Relaxed structures from a DFT study of Al in place of Hf at the 180° domain wall on (010) in polar orthorhombic (Pca21) HfO2

They can include metastable forms and reference structures, such as a clean host or a free molecule. Learned potentials proposed many of the starting structures, and made any amorphous part.

The defect with the wall at one place (AlHf55O112, charge -1), relaxed in r2SCAN+rVV10:
168
Lattice="5.013 5.2835 0 -5.013 5.2835 0 0.0002 0.0002 35.412" pbc="T T T"
O -1.261 1.378 0.217
O -3.768 6.537 0.218
O 1.245 6.537 0.219
O -1.26 6.661 0.218
Hf 0.027 2.817 1.154
Hf -2.48 5.1 1.155
Hf 2.534 5.1 1.156
Hf 0.027 8.102 1.154
O -3.133 3.322 2.146
O 1.881 3.322 2.146
O -0.625 4.599 2.146
O -0.625 9.883 2.145
O -0.614 1.961 2.905
O -3.12 5.962 2.905
O 1.893 5.962 2.905
O -0.614 7.245 2.905
Hf 0.047 0.177 3.868
Hf 0.047 5.46 3.868
Hf -2.459 7.749 3.869
Hf 2.554 7.749 3.869
O -1.215 3.874 4.856
O -3.72 4.056 4.856
O 1.293 4.055 4.856
O -1.214 9.158 4.856
O 1.296 1.416 5.257
O -1.21 6.515 5.257
O 3.803 6.515 5.257
O 1.296 6.699 5.257
Hf 0.042 2.82 6.233
Hf -2.465 5.113 6.234
Hf 2.548 5.113 6.234
Hf 0.042 8.104 6.233
O -3.133 3.33 7.209
O 1.88 3.33 7.209
O -0.626 4.606 7.209
O -0.626 9.89 7.209
O -0.64 1.968 7.968
O -3.146 5.97 7.968
O 1.867 5.97 7.968
O -0.64 7.252 7.968
Hf 0.006 0.189 8.947
Hf 0.006 5.473 8.947
Hf -2.5 7.752 8.948
Hf 2.513 7.752 8.948
O 1.222 3.912 9.894
O -1.285 4.033 9.893
O 3.728 4.033 9.893
O 1.222 9.195 9.894
O 1.251 1.388 10.328
O -1.255 6.557 10.329
O 3.758 6.557 10.329
O 1.251 6.672 10.328
Hf -0.037 2.834 11.29
Hf -2.544 5.114 11.291
Hf 2.469 5.114 11.291
Hf -0.037 8.118 11.29
O -1.894 3.335 12.257
O 3.119 3.335 12.257
O 0.611 4.617 12.256
O 0.611 9.9 12.257
O 0.603 1.97 13.011
O -1.904 5.984 13.011
O 3.108 5.984 13.012
O 0.603 7.253 13.011
Hf -0.07 0.188 14.004
Hf -0.069 5.471 14.002
Hf -2.577 7.769 14.004
Hf 2.437 7.769 14.005
O 1.176 3.879 14.973
O -1.331 4.081 14.972
O 3.683 4.081 14.976
O 1.176 9.163 14.975
O -1.313 1.44 15.36
O -3.82 6.52 15.361
O 1.192 6.524 15.361
O -1.313 6.723 15.361
Hf -0.072 2.835 16.378
Hf -2.573 5.131 16.374
Hf 2.431 5.131 16.377
Hf -0.071 8.114 16.374
O 0.615 4.612 17.346
O -1.887 3.359 17.35
O 3.132 3.364 17.351
O 0.631 9.882 17.357
O 0.637 1.954 18.049
O -1.876 6.014 18.051
O 3.137 6.019 18.05
O 0.628 7.245 18.062
Hf -0.075 0.194 19.07
Hf -0.079 5.473 19.097
Hf -2.565 7.776 19.085
Hf 2.423 7.786 19.088
O 1.163 3.869 20.029
O 3.676 4.105 20.044
O -1.358 4.102 20.051
O 1.151 9.155 20.099
O -1.31 1.455 20.406
O -3.82 6.512 20.418
O 1.2 6.511 20.429
O -1.303 6.744 20.423
Hf -0.066 2.82 21.435
Hf 2.447 5.133 21.442
Hf -2.631 5.12 21.489
Hf -0.081 8.138 21.505
O 3.096 3.318 22.383
O -1.866 3.352 22.403
O 0.661 4.57 22.415
O 0.613 9.896 22.563
O 0.61 1.908 23.106
O -1.785 5.987 23.087
O 3.202 5.969 23.101
O 0.688 7.21 23.119
Al -0.188 0.316 24.009
Hf -0.006 5.443 24.118
Hf -2.578 7.683 24.086
Hf 2.498 7.74 24.116
O 3.92 4.172 25.044
O 1.313 3.803 25.114
O -1.206 4.074 25.095
O -3.834 6.35 25.346
O 1.395 8.951 25.279
O -1.262 1.443 25.447
O 1.235 6.407 25.472
O -1.297 6.719 25.468
Hf 0.006 2.786 26.447
Hf -2.559 5.091 26.418
Hf 2.584 5.099 26.403
Hf -0.003 8.08 26.436
O -1.799 8.629 27.443
O -1.74 3.346 27.498
O -4.299 4.547 27.514
O 0.744 4.548 27.467
O 0.732 1.904 28.141
O -1.805 5.973 28.158
O 3.227 5.982 28.154
O 0.705 7.208 28.169
Hf -0.004 5.428 29.108
Hf -2.501 7.738 29.129
Hf 2.501 7.743 29.133
Hf -0.003 0.158 29.154
O 1.259 3.837 30.16
O -1.247 4.057 30.171
O 3.763 4.05 30.154
O 1.261 9.128 30.174
O -1.275 1.414 30.547
O -3.777 6.496 30.545
O 1.23 6.48 30.542
O -1.275 6.696 30.546
Hf -0.014 2.807 31.508
Hf -2.517 5.102 31.509
Hf 2.487 5.099 31.506
Hf -0.014 8.08 31.506
O -1.851 3.322 32.517
O 0.655 4.587 32.514
O -1.852 8.602 32.511
O 0.65 9.872 32.511
O 0.651 1.953 33.266
O -1.855 5.957 33.267
O 3.154 5.956 33.264
O 0.652 7.236 33.265
Hf -0.005 0.173 34.217
Hf -0.005 5.457 34.221
Hf -2.511 7.739 34.22
Hf 2.502 7.738 34.221
O -1.231 3.903 35.198
O -3.737 4.011 35.195
O 1.276 4.012 35.196
O -1.231 9.187 35.197

The defect with the wall at one place (AlHf55O112, charge -1), relaxed in r2SCAN+rVV10:
168
Lattice="5.013 5.2835 0 -5.013 5.2835 0 0.0002 0.0002 35.412" pbc="T T T"
O -1.189 1.387 0.219
O -3.697 6.556 0.22
O 1.317 6.556 0.22
O -1.189 6.671 0.219
Hf 0.099 2.833 1.181
Hf -2.408 5.113 1.182
Hf 2.605 5.113 1.182
Hf 0.099 8.117 1.181
O -3.057 3.334 2.148
O 1.956 3.334 2.148
O -0.549 4.615 2.147
O -0.549 9.899 2.148
O -0.542 1.968 2.902
O -3.046 5.983 2.903
O 1.965 5.983 2.902
O -0.542 7.252 2.902
Hf 0.132 0.187 3.896
Hf 0.13 5.47 3.893
Hf -2.376 7.768 3.896
Hf 2.639 7.767 3.895
O -1.115 3.878 4.864
O -3.621 4.079 4.867
O 1.392 4.079 4.863
O -1.114 9.161 4.866
O -1.132 1.235 5.252
O -1.131 6.522 5.252
O -3.638 6.722 5.251
O 1.374 6.721 5.252
Hf 0.134 2.834 6.269
Hf -2.369 5.13 6.268
Hf 2.635 5.13 6.265
Hf 0.132 8.112 6.265
O -3.071 3.363 7.242
O 1.948 3.358 7.241
O -0.553 4.61 7.237
O -0.569 9.881 7.247
O -0.575 1.953 7.941
O -3.075 6.017 7.941
O 1.937 6.012 7.942
O -0.566 7.244 7.953
Hf 0.137 0.193 8.961
Hf 0.141 5.472 8.988
Hf -2.361 7.785 8.979
Hf 2.627 7.775 8.976
O -1.101 3.868 9.921
O -3.614 4.104 9.936
O 1.42 4.101 9.942
O -1.089 9.153 9.989
O -1.131 1.227 10.309
O 1.372 1.454 10.298
O -1.139 6.51 10.32
O 1.365 6.743 10.314
Hf 0.128 2.819 11.326
Hf -2.386 5.132 11.333
Hf 2.693 5.118 11.38
Hf 0.142 8.137 11.396
O -3.035 3.317 12.274
O 1.927 3.351 12.294
O -0.6 4.568 12.307
O -0.552 9.894 12.454
O -0.549 1.906 12.996
O -3.142 5.968 12.992
O 1.846 5.985 12.979
O -0.626 7.208 13.01
Al 0.249 0.315 13.9
Hf 0.069 5.441 14.009
Hf -2.436 7.738 14.008
Hf 2.641 7.682 13.977
O -3.857 4.17 14.936
O -1.251 3.802 15.007
O 1.268 4.073 14.986
O 3.897 6.347 15.235
O -1.333 8.95 15.172
O 1.325 1.442 15.34
O -1.172 6.406 15.363
O 1.361 6.718 15.361
Hf 0.057 2.785 16.339
Hf -2.522 5.097 16.294
Hf 2.621 5.09 16.309
Hf 0.066 8.078 16.327
O -3.152 3.345 17.335
O 1.802 3.347 17.39
O -0.681 4.547 17.358
O -0.651 9.83 17.405
O -0.67 1.903 18.031
O -3.163 5.981 18.047
O 1.868 5.972 18.05
O -0.643 7.207 18.06
Hf 0.066 0.157 19.045
Hf 0.067 5.427 18.999
Hf -2.438 7.742 19.025
Hf 2.563 7.737 19.02
O -3.7 4.05 20.046
O -1.196 3.836 20.051
O 1.309 4.056 20.062
O -1.199 9.127 20.066
O 1.337 1.413 20.439
O -1.168 6.48 20.433
O 3.84 6.495 20.435
O 1.337 6.696 20.438
Hf 0.077 2.806 21.399
Hf -2.425 5.098 21.397
Hf 2.58 5.101 21.4
Hf 0.077 8.079 21.398
O -3.099 3.318 22.402
O 1.913 3.322 22.408
O -0.593 4.586 22.405
O -0.588 9.872 22.402
O -0.589 1.953 23.157
O -3.092 5.955 23.155
O 1.917 5.956 23.158
O -0.589 7.235 23.156
Hf 0.068 0.172 24.109
Hf 0.067 5.456 24.113
Hf -2.44 7.737 24.113
Hf 2.574 7.738 24.112
O 1.292 3.902 25.089
O -1.214 4.011 25.087
O 3.799 4.011 25.086
O 1.293 9.186 25.088
O -1.183 1.253 25.522
O -1.183 6.537 25.522
O -3.69 6.661 25.52
O 1.322 6.661 25.521
Hf 0.034 2.817 26.457
Hf -2.472 5.1 26.459
Hf 2.542 5.1 26.459
Hf 0.035 8.101 26.457
O -1.819 3.322 27.449
O -4.326 4.599 27.448
O 0.687 4.598 27.449
O -1.819 8.605 27.449
O 0.676 1.961 28.208
O -1.832 5.962 28.208
O 3.181 5.962 28.208
O 0.676 7.245 28.208
Hf 0.014 0.176 29.171
Hf 0.014 5.46 29.171
Hf -2.492 7.749 29.172
Hf 2.521 7.749 29.172
O 1.276 3.873 30.16
O -1.231 4.055 30.159
O 3.782 4.055 30.159
O 1.276 9.157 30.159
O -1.234 1.415 30.56
O -3.741 6.514 30.56
O 1.272 6.514 30.56
O -1.235 6.698 30.561
Hf 0.02 2.82 31.536
Hf -2.486 5.112 31.538
Hf 2.527 5.112 31.538
Hf 0.02 8.103 31.536
O -1.818 3.329 32.512
O -4.326 4.605 32.512
O 0.687 4.605 32.512
O -1.818 8.613 32.512
O 0.702 1.967 33.271
O -1.805 5.969 33.271
O 3.208 5.969 33.271
O 0.702 7.251 33.271
Hf 0.055 0.188 34.25
Hf 0.055 5.472 34.25
Hf -2.451 7.752 34.251
Hf 2.562 7.752 34.251
O -1.16 3.911 35.197
O -3.666 4.032 35.196
O 1.347 4.032 35.196
O -1.16 9.194 35.197

The defect with the wall at one place (AlHf55O112, charge -1), relaxed in r2SCAN+rVV10:
168
Lattice="5.013 5.2835 0 -5.013 5.2835 0 0.0002 0.0002 35.412" pbc="T T T"
O -1.27 1.381 0.22
O -3.778 6.546 0.221
O 1.235 6.546 0.221
O -1.27 6.665 0.22
Hf 0.015 2.824 1.17
Hf -2.491 5.106 1.171
Hf 2.522 5.106 1.171
Hf 0.015 8.108 1.17
O -3.143 3.326 2.148
O 1.87 3.326 2.148
O -0.635 4.607 2.147
O -0.635 9.89 2.147
O -0.63 1.965 2.907
O -3.135 5.97 2.907
O 1.878 5.97 2.907
O -0.63 7.249 2.907
Hf 0.032 0.182 3.884
Hf 0.032 5.465 3.884
Hf -2.474 7.756 3.885
Hf 2.539 7.756 3.885
O -1.224 3.879 4.858
O -3.73 4.062 4.858
O 1.283 4.062 4.858
O -1.224 9.163 4.858
O 1.277 1.421 5.259
O -1.229 6.521 5.259
O 3.784 6.521 5.259
O 1.277 6.704 5.259
Hf 0.028 2.827 6.249
Hf 0.028 8.111 6.249
Hf -2.479 5.118 6.25
Hf 2.534 5.118 6.25
O -3.146 3.334 7.212
O 1.867 3.334 7.211
O -0.638 4.614 7.21
O 4.374 4.614 7.212
O -0.659 1.972 7.969
O -3.164 5.978 7.97
O 1.849 5.978 7.97
O -0.659 7.255 7.969
Hf -0.011 0.195 8.964
Hf -0.01 5.478 8.961
Hf -2.517 7.759 8.964
Hf 2.497 7.759 8.964
O 1.203 3.915 9.896
O -1.304 4.041 9.894
O 3.709 4.04 9.898
O 1.203 9.199 9.898
O 1.233 1.391 10.331
O -1.272 6.566 10.331
O 3.739 6.565 10.331
O 1.232 6.676 10.331
Hf -0.053 2.843 11.31
Hf -2.556 5.119 11.306
Hf 2.45 5.12 11.308
Hf -0.052 8.121 11.306
O -1.911 3.338 12.262
O 3.108 3.344 12.263
O 0.591 4.628 12.258
O 0.605 9.9 12.267
O 0.601 1.97 13.009
O -1.912 5.993 13.011
O 3.101 5.998 13.01
O 0.593 7.262 13.02
Hf -0.081 0.196 14.007
Hf -0.085 5.476 14.033
Hf -2.571 7.77 14.021
Hf 2.417 7.779 14.024
O 1.162 3.876 14.958
O -1.359 4.091 14.978
O 3.675 4.094 14.973
O 1.149 9.162 15.026
O -1.313 1.446 15.347
O -3.823 6.516 15.357
O 1.196 6.516 15.369
O -1.307 6.735 15.364
Hf -0.067 2.82 16.367
Hf -2.63 5.118 16.419
Hf 2.447 5.13 16.372
Hf -0.081 8.138 16.436
O -1.869 3.35 17.333
O 3.093 3.316 17.314
O 0.658 4.569 17.346
O 0.609 9.895 17.493
O 0.604 1.908 18.041
O -1.79 5.982 18.022
O 3.196 5.966 18.035
O 0.683 7.211 18.054
Al -0.191 0.315 18.94
Hf -0.007 5.442 19.05
Hf -2.581 7.68 19.018
Hf 2.496 7.738 19.049
O 1.313 3.802 20.047
O -1.206 4.073 20.028
O 3.921 4.171 19.977
O 1.396 8.949 20.214
O -3.835 6.348 20.278
O -1.263 1.443 20.379
O 1.234 6.405 20.405
O -1.299 6.719 20.401
Hf 2.585 5.098 21.335
Hf 0.006 2.784 21.38
Hf -2.558 5.091 21.35
Hf -0.002 8.078 21.368
O -1.735 3.348 22.434
O -4.293 4.543 22.45
O 0.749 4.544 22.402
O -1.793 8.631 22.378
O 0.736 1.901 23.07
O -1.802 5.974 23.088
O 3.23 5.983 23.084
O 0.708 7.205 23.099
Hf -0.004 5.425 24.04
Hf -0.003 0.156 24.085
Hf -2.501 7.739 24.06
Hf 2.5 7.743 24.064
O 1.261 3.829 25.099
O -1.244 4.062 25.111
O 3.764 4.056 25.094
O 1.263 9.12 25.115
O -1.275 1.421 25.475
O -3.777 6.486 25.473
O 1.23 6.47 25.47
O -1.275 6.704 25.474
Hf -0.01 2.801 26.444
Hf -2.513 5.105 26.445
Hf 2.492 5.102 26.442
Hf -0.01 8.074 26.443
O -1.816 3.34 27.476
O -4.328 4.569 27.471
O 0.689 4.567 27.473
O -1.818 8.619 27.47
O 0.674 1.933 28.177
O -1.832 5.975 28.179
O 3.178 5.974 28.175
O 0.675 7.215 28.176
Hf -0.025 0.162 29.149
Hf -0.024 5.445 29.153
Hf -2.531 7.747 29.152
Hf 2.483 7.747 29.153
O 1.234 3.855 30.165
O -1.273 4.057 30.167
O 3.74 4.057 30.164
O 1.234 9.138 30.165
O -1.288 1.414 30.552
O -3.795 6.499 30.552
O 1.218 6.498 30.553
O -1.288 6.698 30.553
Hf -0.034 2.81 31.523
Hf -2.54 5.106 31.524
Hf 2.473 5.105 31.524
Hf -0.034 8.094 31.523
O -1.874 3.323 32.515
O 3.14 3.323 32.515
O 0.632 4.595 32.515
O 0.632 9.879 32.514
O 0.636 1.958 33.27
O -1.872 5.962 33.27
O 3.142 5.962 33.27
O 0.636 7.242 33.27
Hf -0.018 0.179 34.236
Hf -0.018 5.463 34.236
Hf -2.524 7.744 34.237
Hf 2.488 7.744 34.237
O -1.241 3.907 35.199
O -3.747 4.02 35.198
O 1.266 4.02 35.198
O -1.241 9.19 35.199

The defect with the wall at one place (AlHf55O112, charge -1), relaxed in r2SCAN+rVV10:
168
Lattice="5.013 5.2835 0 -5.013 5.2835 0 0.0002 0.0002 35.412" pbc="T T T"
O -1.266 1.381 0.22
O -3.773 6.546 0.221
O 1.239 6.545 0.221
O -1.266 6.664 0.22
Hf 0.02 2.823 1.17
Hf -2.487 5.106 1.171
Hf 2.526 5.106 1.171
Hf 0.02 8.107 1.17
O -0.633 4.605 2.15
O -0.633 9.888 2.15
O -3.14 3.327 2.15
O 1.873 3.327 2.15
O -0.625 1.963 2.905
O -3.13 5.971 2.906
O 1.883 5.971 2.906
O -0.625 7.247 2.905
Hf 0.041 0.18 3.883
Hf 0.041 5.463 3.883
Hf -2.465 7.757 3.884
Hf 2.548 7.757 3.884
O -1.214 3.872 4.866
O -3.72 4.068 4.866
O 1.292 4.067 4.866
O -1.215 9.156 4.866
O 1.286 1.428 5.255
O -1.22 6.512 5.256
O 3.793 6.512 5.255
O 1.286 6.712 5.255
Hf 0.034 2.821 6.253
Hf -2.473 5.122 6.255
Hf 2.54 5.122 6.255
Hf 0.034 8.105 6.254
O -3.165 3.35 7.238
O 1.848 3.35 7.237
O -0.658 4.595 7.238
O 4.356 4.597 7.237
O -0.668 1.952 7.95
O -3.174 5.995 7.951
O 1.838 5.996 7.951
O -0.669 7.236 7.95
Hf 0.022 0.183 8.965
Hf 0.022 5.467 8.962
Hf -2.485 7.768 8.964
Hf 2.53 7.767 8.965
O -1.225 3.875 9.934
O -3.73 4.077 9.935
O 1.281 4.08 9.931
O -1.225 9.16 9.929
O 1.266 1.432 10.321
O -1.24 6.522 10.321
O 3.772 6.521 10.321
O 1.266 6.718 10.323
Hf 0.026 2.835 11.336
Hf -2.482 5.124 11.335
Hf 2.525 5.126 11.338
Hf 0.02 8.116 11.331
O -3.167 3.348 12.299
O 1.866 3.336 12.281
O -0.646 4.622 12.285
O 4.364 4.622 12.278
O -0.682 1.975 13.034
O -3.181 5.988 13.036
O 1.833 5.99 13.042
O -0.672 7.258 13.037
Hf -0.023 0.203 14.031
Hf -0.028 5.486 14.057
Hf -2.516 7.761 14.051
Hf 2.476 7.769 14.055
O 1.189 3.913 14.951
O -1.326 4.048 14.963
O 3.704 4.053 14.962
O 1.179 9.211 15.012
O 1.219 1.386 15.395
O -1.287 6.569 15.406
O 3.731 6.572 15.387
O 1.221 6.68 15.413
Hf -0.056 2.829 16.37
Hf -2.599 5.121 16.403
Hf 2.459 5.118 16.369
Hf -0.056 8.161 16.441
O -1.903 3.331 17.305
O 3.071 3.295 17.29
O 0.629 4.589 17.323
O 0.581 9.917 17.467
O 0.558 1.926 18.073
O 3.146 5.946 18.062
O -1.83 5.959 18.056
O 0.64 7.234 18.089
Al -0.215 0.324 18.941
Hf -2.587 7.675 19.023
Hf -0.013 5.448 19.057
Hf 2.488 7.739 19.052
O 1.309 3.813 20.04
O -1.21 4.066 20.023
O 3.913 4.164 19.972
O 1.39 8.961 20.208
O -3.837 6.365 20.296
O -1.267 1.438 20.381
O 1.231 6.414 20.415
O -1.3 6.715 20.408
Hf 2.58 5.097 21.335
Hf 0.006 2.783 21.376
Hf -2.559 5.091 21.351
Hf -0.004 8.081 21.367
O -1.742 3.345 22.429
O -4.3 4.547 22.447
O 0.742 4.546 22.398
O -1.8 8.629 22.375
O 0.727 1.906 23.075
O -1.809 5.971 23.092
O 3.223 5.98 23.087
O 0.701 7.209 23.102
Hf -0.006 5.427 24.04
Hf -0.006 0.158 24.085
Hf -2.504 7.738 24.061
Hf 2.498 7.743 24.064
O 1.26 3.831 25.099
O -1.246 4.061 25.11
O 3.763 4.055 25.094
O 1.262 9.122 25.114
O -1.276 1.421 25.476
O -3.778 6.487 25.474
O 1.23 6.471 25.47
O -1.276 6.704 25.475
Hf -0.01 2.802 26.444
Hf -2.513 5.105 26.445
Hf 2.492 5.102 26.441
Hf -0.01 8.074 26.442
O -1.816 3.34 27.476
O -4.328 4.569 27.471
O 0.689 4.567 27.473
O -1.818 8.619 27.47
O 0.674 1.933 28.177
O -1.832 5.974 28.179
O 3.178 5.973 28.175
O 0.675 7.215 28.176
Hf -0.023 0.162 29.149
Hf -0.023 5.445 29.153
Hf -2.53 7.747 29.152
Hf 2.484 7.746 29.153
O 1.235 3.855 30.166
O -1.271 4.057 30.167
O 3.741 4.057 30.164
O 1.236 9.138 30.165
O -1.287 1.414 30.552
O -3.794 6.498 30.552
O 1.219 6.498 30.553
O -1.286 6.698 30.553
Hf -0.032 2.81 31.523
Hf -2.538 5.106 31.524
Hf 2.476 5.105 31.524
Hf -0.031 8.094 31.523
O -1.871 3.323 32.515
O 3.143 3.323 32.515
O 0.635 4.595 32.515
O 0.635 9.879 32.515
O 0.639 1.958 33.27
O -1.868 5.962 33.27
O 3.145 5.962 33.27
O 0.639 7.242 33.27
Hf -0.014 0.179 34.236
Hf -0.014 5.462 34.236
Hf -2.521 7.744 34.237
Hf 2.492 7.744 34.237
O -1.237 3.906 35.2
O -3.743 4.02 35.199
O 1.27 4.02 35.199
O -1.237 9.189 35.2

The defect with the wall at one place (AlHf55O112, charge -1), relaxed in r2SCAN+rVV10:
168
Lattice="5.013 5.2835 0 -5.013 5.2835 0 0.0002 0.0002 35.412" pbc="T T T"
O -1.219 1.383 0.217
O -3.725 6.546 0.216
O 1.288 6.546 0.216
O -1.219 6.667 0.217
Hf 0.073 2.824 1.165
Hf -2.433 5.104 1.165
Hf 2.58 5.104 1.165
Hf 0.073 8.107 1.165
O -3.08 3.324 2.146
O 1.933 3.324 2.146
O -0.574 4.603 2.146
O -0.574 9.886 2.146
O -0.557 1.957 2.9
O -3.064 5.969 2.9
O 1.949 5.969 2.9
O -0.557 7.24 2.9
Hf 0.117 0.172 3.878
Hf 0.117 5.455 3.879
Hf -2.39 7.752 3.878
Hf 2.623 7.752 3.878
O -1.132 3.862 4.863
O -3.639 4.061 4.863
O 1.374 4.061 4.863
O -1.132 9.145 4.863
O -1.139 1.219 5.25
O -1.139 6.503 5.251
O -3.645 6.703 5.251
O 1.368 6.703 5.251
Hf -2.384 5.11 6.249
Hf 2.629 5.11 6.25
Hf 0.122 2.811 6.25
Hf 0.122 8.095 6.25
O -3.073 3.337 7.237
O 1.94 3.337 7.237
O -0.567 4.583 7.237
O -0.567 9.866 7.238
O -0.567 1.934 7.945
O -3.073 5.985 7.945
O 1.94 5.985 7.945
O -0.566 7.217 7.945
Hf 0.136 0.163 8.96
Hf 0.135 5.447 8.959
Hf -2.372 7.754 8.959
Hf 2.641 7.754 8.96
O -1.105 3.849 9.937
O -3.612 4.067 9.938
O 1.401 4.066 9.937
O -1.105 9.132 9.939
O -1.123 1.21 10.314
O -1.122 6.495 10.315
O -3.629 6.706 10.314
O 1.384 6.704 10.314
Hf 0.145 2.81 11.338
Hf -2.359 5.107 11.338
Hf 2.65 5.106 11.333
Hf 0.145 8.088 11.338
O -3.051 3.332 12.305
O 1.959 3.333 12.313
O -0.543 4.584 12.308
O -0.552 9.859 12.314
O -0.561 1.924 13.011
O -3.065 5.99 13.013
O 1.952 5.983 13.014
O -0.553 7.215 13.021
Hf 0.146 0.166 14.036
Hf 2.645 7.746 14.042
Hf 0.158 5.437 14.055
Hf -2.356 7.757 14.051
O -1.082 3.835 14.993
O -3.597 4.06 14.979
O 1.429 4.064 15.016
O -1.082 9.134 15.038
O -1.114 1.211 15.392
O -1.116 6.489 15.386
O -3.626 6.698 15.38
O 1.391 6.693 15.392
Hf 0.139 2.78 16.435
Hf -2.353 5.088 16.378
Hf 2.695 5.101 16.444
Hf 0.166 8.108 16.438
O -2.976 3.278 17.305
O 1.987 3.31 17.34
O -0.528 4.563 17.348
O -0.452 9.888 17.419
O -0.509 1.854 18.146
O -3.057 5.939 18.066
O 1.901 5.953 18.1
O -0.59 7.221 18.097
Al -4.687 5.489 18.872
Hf 0.037 5.474 19.09
Hf 2.601 7.694 19.099
Hf -2.456 7.761 19.101
O 1.246 9.218 19.923
O 1.252 3.894 20.013
O -1.249 4.039 20.009
O 3.753 4.026 20.025
O 1.209 1.311 20.342
O 1.249 6.669 20.433
O -1.252 6.562 20.466
O 3.716 6.635 20.562
Hf -0.007 8.169 21.328
Hf -0.021 2.792 21.36
Hf -2.548 5.111 21.35
Hf 2.532 5.117 21.361
O 3.173 3.346 22.387
O -1.871 3.358 22.378
O -4.362 4.607 22.367
O 0.654 4.602 22.365
O 0.643 1.959 23.111
O -1.89 5.972 23.121
O 0.626 7.262 23.116
O 3.133 5.96 23.158
Hf -0.038 5.473 24.042
Hf -0.038 0.184 24.083
Hf -2.535 7.757 24.072
Hf 2.46 7.753 24.064
O 1.239 3.872 25.088
O -1.267 4.069 25.089
O 3.747 4.066 25.099
O 1.235 9.162 25.09
O -1.29 1.432 25.485
O -3.8 6.511 25.479
O 1.211 6.511 25.478
O -1.295 6.718 25.479
Hf -0.023 2.823 26.437
Hf -2.525 5.123 26.436
Hf 2.479 5.125 26.437
Hf -0.023 8.1 26.441
O -1.831 3.356 27.463
O 3.182 3.355 27.465
O -4.335 4.586 27.463
O 0.676 4.588 27.463
O 0.667 1.955 28.175
O -1.837 5.986 28.175
O 3.173 5.985 28.176
O 0.668 7.238 28.178
Hf -0.018 0.179 29.146
Hf -2.525 7.759 29.148
Hf 2.489 7.759 29.148
Hf -0.018 5.463 29.15
O 1.248 3.87 30.16
O -1.258 4.067 30.16
O 3.755 4.067 30.16
O 1.248 9.153 30.16
O -1.274 1.427 30.549
O -3.781 6.51 30.548
O 1.233 6.511 30.55
O -1.274 6.71 30.549
Hf -0.011 2.818 31.52
Hf -2.519 5.116 31.52
Hf 2.495 5.117 31.52
Hf -0.012 8.102 31.52
O -1.844 3.333 32.511
O -4.35 4.601 32.511
O 0.663 4.601 32.511
O -1.844 8.616 32.511
O 0.673 1.965 33.265
O -1.833 5.967 33.265
O 3.18 5.967 33.265
O 0.673 7.249 33.266
Hf 0.027 0.184 34.234
Hf 0.027 5.468 34.234
Hf -2.48 7.747 34.233
Hf 2.533 7.747 34.233
O -1.189 3.907 35.194
O -3.696 4.023 35.195
O 1.317 4.023 35.195
O -1.189 9.19 35.194
